Relaxed crystal structures

Li3Ni2FeO6 (C2/m), relaxed in r2SCAN:
{"group": "C2/m", "cell": {"a": 13, "b": 2.821, "c": 5.761, "beta": 103.04}, "sites": [["Li", "2a", 0, 0, 0], ["Li", "4i", 0.3328, 0, 0.6743], ["Ni", "4i", 0.3335, 0, 0.1648], ["Fe", "2c", 0, 0, 0.5], ["O", "4i", 0.1649, 0, 0.61], ["O", "4i", 0.1695, 0, 0.0573], ["O", "4i", 0.5033, 0, 0.2622]]}

Na2NiFeO4 (P2/m), relaxed in r2SCAN:
{"group": "P2/m", "cell": {"a": 5.159, "b": 5.927, "c": 5.529, "beta": 108.66}, "sites": [["Fe", "1a", 0, 0, 0], ["Fe", "1b", 0, 0.5, 0], ["Ni", "2j", 0.5, 0.2505, 0], ["Na", "2k", 0, 0.2487, 0.5], ["Na", "1g", 0.5, 0, 0.5], ["Na", "1h", 0.5, 0.5, 0.5], ["O", "2m", 0.2516, 0, 0.8163], ["O", "2n", 0.2624, 0.5, 0.8013], ["O", "4o", 0.7814, 0.2343, 0.7974]]}

NaNiFeO4 (Pm), relaxed in r2SCAN:
{"group": "Pm", "cell": {"a": 4.902, "b": 5.717, "c": 5.835, "beta": 106.5}, "sites": [["Fe", "1a", 0, 0, 0], ["Fe", "1b", 0.0128, 0.5, 0.0305], ["Ni", "2c", 0.5031, 0.248, 0.0081], ["Na", "1a", 0.1989, 0, 0.5152], ["Na", "1b", 0.8092, 0.5, 0.5106], ["O", "1a", 0.3867, 0, 0.1765], ["O", "1a", 0.6107, 0, 0.8335], ["O", "1b", 0.416, 0.5, 0.1914], ["O", "1b", 0.6035, 0.5, 0.8347], ["O", "2c", 0.8881, 0.2319, 0.1898], ["O", "2c", 0.1161, 0.2373, 0.828]]}

NaNi2FeO6 (Cmcm), relaxed in r2SCAN:
{"group": "Cmcm", "cell": {"a": 8.486, "b": 4.79, "c": 11.544}, "sites": [["Na", "4c", 0, 0.0251, 0.25], ["Ni", "8e", 0.333, 0, 0], ["Fe", "4a", 0, 0, 0], ["O", "8f", 0, 0.3223, 0.5843], ["O", "16h", 0.1652, 0.1672, 0.0845]]}

Li3NiFeO5 (C2), relaxed in r2SCAN:
{"group": "C2", "cell": {"a": 4.971, "b": 14.258, "c": 4.99, "beta": 109.37}, "sites": [["Li", "2a", 0, 0, 0], ["Fe", "2a", 0, 0.1948, 0], ["Ni", "2a", 0, 0.4004, 0], ["Ni", "2a", 0, 0.5959, 0], ["Fe", "2a", 0, 0.8061, 0], ["Li", "2b", 0, 0.1001, 0.5], ["Li", "2b", 0, 0.302, 0.5], ["Li", "2b", 0, 0.4914, 0.5], ["Li", "2b", 0, 0.6977, 0.5], ["Li", "2b", 0, 0.9099, 0.5], ["O", "4c", 0.2783, -0.0065, 0.7721], ["O", "4c", 0.7677, 0.1115, 0.7731], ["O", "4c", 0.2472, 0.1981, 0.7815], ["O", "4c", 0.7731, 0.2995, 0.7776], ["O", "4c", 0.2376, 0.3971, 0.773]]}

LiNiFeO4 (P2/m), relaxed in r2SCAN:
{"group": "P2/m", "cell": {"a": 5.033, "b": 2.855, "c": 5.048, "beta": 108.29}, "sites": [["Li", "1h", 0.5, 0.5, 0.5], ["Ni", "1d", 0.5, 0, 0], ["Fe", "1b", 0, 0.5, 0], ["O", "2m", 0.259, 0, 0.2162], ["O", "2n", 0.2909, 0.5, 0.7948]]}

LiNiFeO4 (C2/m), relaxed in r2SCAN:
{"group": "C2/m", "cell": {"a": 9.944, "b": 5.786, "c": 5.821, "beta": 126.23}, "sites": [["Fe", "2a", 0, 0, 0], ["Fe", "2c", 0, 0, 0.5], ["Ni", "4e", 0.25, 0.25, 0], ["Li", "4i", 0.6224, 0, 0.3673], ["O", "4i", 0.2211, 0, 0.2165], ["O", "4i", 0.2563, 0, 0.8022], ["O", "8j", 0.0146, 0.2225, 0.7474]]}

NaNi2FeO6 (P1), relaxed in r2SCAN:
{"group": "P1", "cell": {"a": 7.473, "b": 5.657, "c": 5.893, "alpha": 75.9, "beta": 80.8, "gamma": 78.55}, "sites": [["Fe", "1a", 0, 0, 0], ["Fe", "1a", 0.0013, 0.4982, 0.0129], ["Ni", "1a", 0.3349, 0.1692, -0.0022], ["Ni", "1a", 0.3337, 0.6678, 0.0049], ["Ni", "1a", 0.6617, 0.3371, 0.0004], ["Ni", "1a", 0.6625, 0.8369, 0.0048], ["Na", "1a", 0.263, 1.0612, 0.5099], ["Na", "1a", 0.7343, 0.9408, 0.4986], ["O", "1a", 0.2102, 0.9117, 0.1677], ["O", "1a", 0.7877, 0.0934, 0.8339], ["O", "1a", 0.2109, 0.3832, 0.1863], ["O", "1a", 0.7791, 0.601, 0.8326], ["O", "1a", 0.8626, 0.2249, 0.1737], ["O", "1a", 0.8622, 0.7563, 0.1788], ["O", "1a", 0.1345, 0.2485, 0.827], ["O", "1a", 0.1264, 0.7805, 0.8303], ["O", "1a", 0.5375, 0.0769, 0.1732], ["O", "1a", 0.5421, 0.5753, 0.1685], ["O", "1a", 0.4672, 0.9417, 0.8224], ["O", "1a", 0.4558, 0.4317, 0.8375]]}

NaNiFeO4 (P2/m), relaxed in r2SCAN:
{"group": "P2/m", "cell": {"a": 4.9, "b": 5.769, "c": 5.689, "beta": 105.95}, "sites": [["Fe", "1a", 0, 0, 0], ["Fe", "1b", 0, 0.5, 0], ["Ni", "2j", 0.5, 0.2475, 0], ["Na", "1g", 0.5, 0, 0.5], ["Na", "1h", 0.5, 0.5, 0.5], ["O", "2m", 0.2781, 0, 0.8255], ["O", "2n", 0.2909, 0.5, 0.8185], ["O", "4o", 0.7643, 0.2355, 0.817]]}

NaNi2FeO6 (P-1), relaxed in r2SCAN:
{"group": "P-1", "cell": {"a": 7.432, "b": 5.696, "c": 6.439, "alpha": 89.99, "beta": 59.06, "gamma": 78.93}, "sites": [["Fe", "1a", 0, 0, 0], ["Fe", "1c", 0, 0.5, 0], ["Ni", "2i", 0.338, 0.1641, -0.0051], ["Ni", "2i", 0.3382, 0.667, -0.0053], ["Na", "1b", 0, 0, 0.5], ["Na", "1g", 0, 0.5, 0.5], ["O", "2i", 0.3049, 0.9237, 0.8275], ["O", "2i", 0.3155, 0.4212, 0.8212], ["O", "2i", 0.0378, 0.2281, 0.1818], ["O", "2i", 0.0387, 0.7529, 0.1815], ["O", "2i", 0.363, 0.9096, 0.173], ["O", "2i", 0.3616, 0.4094, 0.1724]]}

Sr2NiFeO6 (P4/mmm), relaxed in r2SCAN:
{"group": "P4/mmm", "cell": {"a": 3.811, "c": 7.578}, "sites": [["Sr", "2h", 0.5, 0.5, 0.2574], ["Ni", "1b", 0, 0, 0.5], ["Fe", "1a", 0, 0, 0], ["O", "2e", 0, 0.5, 0.5], ["O", "2f", 0, 0.5, 0], ["O", "2g", 0, 0, 0.2449]]}

Na2Ni3Fe2O10 (C2), relaxed in r2SCAN:
{"group": "C2", "cell": {"a": 4.938, "b": 14.087, "c": 5.683, "beta": 93}, "sites": [["Ni", "2a", 0, 0, 0], ["Fe", "2a", 0, 0.1994, 0], ["Ni", "2a", 0, 0.4015, 0], ["Ni", "2a", 0, 0.5971, 0], ["Fe", "2a", 0, 0.8007, 0], ["Na", "2b", 0, 0.3826, 0.5], ["Na", "2b", 0, 0.6149, 0.5], ["O", "4c", 0.3479, -0.0006, 0.8183], ["O", "4c", 0.8181, 0.0984, 0.8344], ["O", "4c", 0.3134, 0.1929, 0.8258], ["O", "4c", 0.8441, 0.2994, 0.8238], ["O", "4c", 0.3125, 0.4038, 0.8302]]}
